Relaxed structures from a DFT study of these cases, among others:
- a parallel bilayer of MoSe2 on WSe2 in AbA BcB stacking; sites lettered from the bottom, anions in capitals, strained to a common lattice
- a parallel bilayer of MoSe2 on WSe2 in AbA CaC stacking; sites lettered from the bottom, anions in capitals, strained to a common lattice
- a parallel bilayer of MoSe2 on WSe2 midway between AbA BcB and AbA CaC stacking; sites lettered from the bottom, anions in capitals, strained to a common lattice
- a parallel bilayer of MoSe2 on WSe2 in AbA AbA stacking; sites lettered from the bottom, anions in capitals, strained to a common lattice
- a parallel bilayer of MoSe2 on WSe2 sliding from AbA BcB to AbA CaC stacking; sites lettered from the bottom, anions in capitals, strained to a common lattice
- a parallel bilayer of MoSe2 on WSe2 with its upper layer shifted 1/6 of the cell's long diagonal from AbA AbA stacking; sites lettered from the bottom, anions in capitals, strained to a common lattice
- a parallel bilayer of MoSe2 on WSe2 with its upper layer shifted 5/12 of the cell's long diagonal from AbA AbA stacking; sites lettered from the bottom, anions in capitals, strained to a common lattice
- a parallel bilayer of MoSe2 on WSe2 with its upper layer shifted 7/12 of the cell's long diagonal from AbA AbA stacking; sites lettered from the bottom, anions in capitals, strained to a common lattice

They can include metastable forms, forms that only their symmetry keeps from distorting, and reference structures, such as a clean host or a free molecule. Many lattices were held, and may come from another functional.

A free-standing sheet (1 Mo, 4 Se and 1 W atoms), relaxed in r2SCAN+rVV10:
6
Lattice="2.8602 -1.6514 0 2.8602 1.6514 0 0 0 24" pbc="T T F"
Se 0 0 6.732
W 1.907 0 8.4
Se 0 0 10.068
Se 0 0 13.945
Mo 1.907 0 15.607
Se 0 0 17.267

A free-standing sheet (1 Mo, 4 Se and 1 W atoms), relaxed in r2SCAN+rVV10 with the layers' lateral shift held:
6
Lattice="2.8602 -1.6514 0 2.8602 1.6514 0 0 0 24" pbc="T T F"
Se 0.003 0 6.863
W 1.907 0 8.53
Se 5.718 0 10.199
Se 0.956 0 13.815
Mo 2.86 0 15.476
Se 0.951 0 17.136

A free-standing sheet (1 Mo, 4 Se and 1 W atoms), relaxed in r2SCAN+rVV10 with the layers' lateral shift held:
6
Lattice="2.8602 -1.6514 0 2.8602 1.6514 0 0 0 24" pbc="T T F"
Se 5.719 0 7.008
W 1.907 0 8.675
Se 0.001 0 10.344
Se 2.382 0 13.67
Mo 4.291 0 15.331
Se 2.385 0 16.991

A free-standing sheet (1 Mo, 4 Se and 1 W atoms), relaxed in r2SCAN+rVV10 with the layers' lateral shift held:
6
Lattice="2.8602 -1.6514 0 2.8602 1.6514 0 0 0 24" pbc="T T F"
Se 0.001 0 7.005
W 1.907 0 8.672
Se 5.719 0 10.34
Se 3.339 0 13.673
Mo 5.244 0 15.335
Se 3.335 0 16.995

A free-standing sheet (1 Mo, 4 Se and 1 W atoms), relaxed in r2SCAN+rVV10 with the layers' lateral shift held:
6
Lattice="2.8602 -1.6514 0 2.8602 1.6514 0 0 0 24" pbc="T T F"
Se 5.718 0 6.863
W 1.906 0 8.53
Se 0.003 0 10.198
Se 4.764 0 13.815
Mo 0.954 0 15.476
Se 4.77 0 17.137

A free-standing sheet (1 Mo, 4 Se and 1 W atoms), relaxed in rev-vdW-DF2:
6
Lattice="2.8548 -1.6482 0 2.8548 1.6482 0 0 0 24" pbc="T T F"
Se 0 0 6.737
W 1.903 0 8.424
Se 0 0 10.113
Se 0 0 13.906
Mo 1.903 0 15.585
Se 0 0 17.262

A free-standing sheet (1 Mo, 4 Se and 1 W atoms), relaxed in rev-vdW-DF2 with the layers' lateral shift held:
6
Lattice="2.8548 -1.6482 0 2.8548 1.6482 0 0 0 24" pbc="T T F"
Se 0.003 0 6.862
W 1.903 0 8.549
Se 5.706 0 10.239
Se 0.955 0 13.781
Mo 2.854 0 15.46
Se 0.949 0 17.137

A free-standing sheet (1 Mo, 4 Se and 1 W atoms), relaxed in rev-vdW-DF2 with the layers' lateral shift held:
6
Lattice="2.8548 -1.6482 0 2.8548 1.6482 0 0 0 24" pbc="T T F"
Se 5.708 0 7.017
W 1.903 0 8.704
Se 0.002 0 10.393
Se 2.378 0 13.627
Mo 4.282 0 15.305
Se 2.38 0 16.983

A free-standing sheet (1 Mo, 4 Se and 1 W atoms), relaxed in rev-vdW-DF2 with the layers' lateral shift held:
6
Lattice="2.8548 -1.6482 0 2.8548 1.6482 0 0 0 24" pbc="T T F"
Se 0.001 0 7.015
W 1.903 0 8.702
Se 5.708 0 10.391
Se 3.332 0 13.628
Mo 5.234 0 15.308
Se 3.329 0 16.985

A free-standing sheet (1 Mo, 4 Se and 1 W atoms), relaxed in rev-vdW-DF2 with the layers' lateral shift held:
6
Lattice="2.8548 -1.6482 0 2.8548 1.6482 0 0 0 24" pbc="T T F"
Se 5.707 0 6.862
W 1.903 0 8.549
Se 0.003 0 10.238
Se 4.754 0 13.781
Mo 0.952 0 15.461
Se 4.761 0 17.138

A free-standing sheet (1 Mo, 4 Se and 1 W atoms), relaxed in optB86b-vdW:
6
Lattice="2.8526 -1.647 0 2.8526 1.647 0 0 0 24" pbc="T T F"
Se 0 0 6.734
W 1.902 0 8.421
Se 0 0 10.111
Se 0 0 13.908
Mo 1.902 0 15.588
Se 0 0 17.266

A free-standing sheet (1 Mo, 4 Se and 1 W atoms), relaxed in optB86b-vdW with the layers' lateral shift held:
6
Lattice="2.8526 -1.647 0 2.8526 1.647 0 0 0 24" pbc="T T F"
Se 0.003 0 6.857
W 1.902 0 8.544
Se 5.702 0 10.234
Se 0.954 0 13.785
Mo 2.852 0 15.465
Se 0.948 0 17.143

A free-standing sheet (1 Mo, 4 Se and 1 W atoms), relaxed in optB86b-vdW:
6
Lattice="2.8526 -1.647 0 2.8526 1.647 0 0 0 24" pbc="T T F"
Se 0 0 7.042
W 1.902 0 8.73
Se 0 0 10.42
Se 1.902 0 13.6
Mo 3.804 0 15.279
Se 1.902 0 16.957

A free-standing sheet (1 Mo, 4 Se and 1 W atoms), relaxed in optB86b-vdW with the layers' lateral shift held:
6
Lattice="2.8526 -1.647 0 2.8526 1.647 0 0 0 24" pbc="T T F"
Se 5.704 0 7.009
W 1.902 0 8.697
Se 0.002 0 10.387
Se 2.376 0 13.633
Mo 4.279 0 15.312
Se 2.378 0 16.99

A free-standing sheet (1 Mo, 4 Se and 1 W atoms), relaxed in optB86b-vdW with the layers' lateral shift held:
6
Lattice="2.8526 -1.647 0 2.8526 1.647 0 0 0 24" pbc="T T F"
Se 0 0 6.981
W 1.902 0 8.669
Se 0 0 10.359
Se 2.853 0 13.661
Mo 4.754 0 15.341
Se 2.852 0 17.019

A free-standing sheet (1 Mo, 4 Se and 1 W atoms), relaxed in optB86b-vdW with the layers' lateral shift held:
6
Lattice="2.8526 -1.647 0 2.8526 1.647 0 0 0 24" pbc="T T F"
Se 0.001 0 7.007
W 1.902 0 8.695
Se 5.704 0 10.384
Se 3.33 0 13.635
Mo 5.23 0 15.315
Se 3.326 0 16.992

A free-standing sheet (1 Mo, 4 Se and 1 W atoms), relaxed in optB86b-vdW:
6
Lattice="2.8526 -1.647 0 2.8526 1.647 0 0 0 24" pbc="T T F"
Se 0 0 7.039
W 1.902 0 8.727
Se 0 0 10.416
Se 3.804 0 13.603
Mo 0 0 15.283
Se 3.804 0 16.96

A free-standing sheet (1 Mo, 4 Se and 1 W atoms), relaxed in optB86b-vdW with the layers' lateral shift held:
6
Lattice="2.8526 -1.647 0 2.8526 1.647 0 0 0 24" pbc="T T F"
Se 5.703 0 6.856
W 1.901 0 8.544
Se 0.003 0 10.234
Se 4.751 0 13.786
Mo 0.951 0 15.466
Se 4.758 0 17.144

A free-standing sheet (1 Mo, 4 Se and 1 W atoms), relaxed in LDA:
6
Lattice="2.8132 -1.6242 0 2.8132 1.6242 0 0 0 24" pbc="T T F"
Se 0 0 6.762
W 1.875 0 8.434
Se 0 0 10.108
Se 0 0 13.916
Mo 1.875 0 15.578
Se 0 0 17.238

A free-standing sheet (1 Mo, 4 Se and 1 W atoms), relaxed in LDA with the layers' lateral shift held:
6
Lattice="2.8132 -1.6242 0 2.8132 1.6242 0 0 0 24" pbc="T T F"
Se 0.003 0 6.908
W 1.876 0 8.58
Se 5.624 0 10.254
Se 0.94 0 13.77
Mo 2.813 0 15.432
Se 0.935 0 17.092

A free-standing sheet (1 Mo, 4 Se and 1 W atoms), relaxed in LDA with the layers' lateral shift held:
6
Lattice="2.8132 -1.6242 0 2.8132 1.6242 0 0 0 24" pbc="T T F"
Se 5.625 0 7.097
W 1.875 0 8.769
Se 0.002 0 10.444
Se 2.343 0 13.58
Mo 4.22 0 15.242
Se 2.345 0 16.903

A free-standing sheet (1 Mo, 4 Se and 1 W atoms), relaxed in LDA with the layers' lateral shift held:
6
Lattice="2.8132 -1.6242 0 2.8132 1.6242 0 0 0 24" pbc="T T F"
Se 0.001 0 7.094
W 1.876 0 8.766
Se 5.625 0 10.44
Se 3.284 0 13.583
Mo 5.157 0 15.246
Se 3.28 0 16.906

A free-standing sheet (1 Mo, 4 Se and 1 W atoms), relaxed in LDA with the layers' lateral shift held:
6
Lattice="2.8132 -1.6242 0 2.8132 1.6242 0 0 0 24" pbc="T T F"
Se 5.624 0 6.907
W 1.875 0 8.579
Se 0.002 0 10.253
Se 4.686 0 13.77
Mo 0.938 0 15.433
Se 4.691 0 17.093

A free-standing sheet (1 Mo, 4 Se and 1 W atoms), relaxed in r2SCAN+rVV10 with the layers' lateral shift held:
6
Lattice="2.8602 -1.6514 0 2.8602 1.6514 0 0 0 24" pbc="T T F"
Se 2.86 1.648 6.933
W 1.907 0 8.6
Se 2.86 -1.648 10.268
Se 2.86 0.409 13.745
Mo 4.767 0.413 15.407
Se 2.86 0.416 17.067
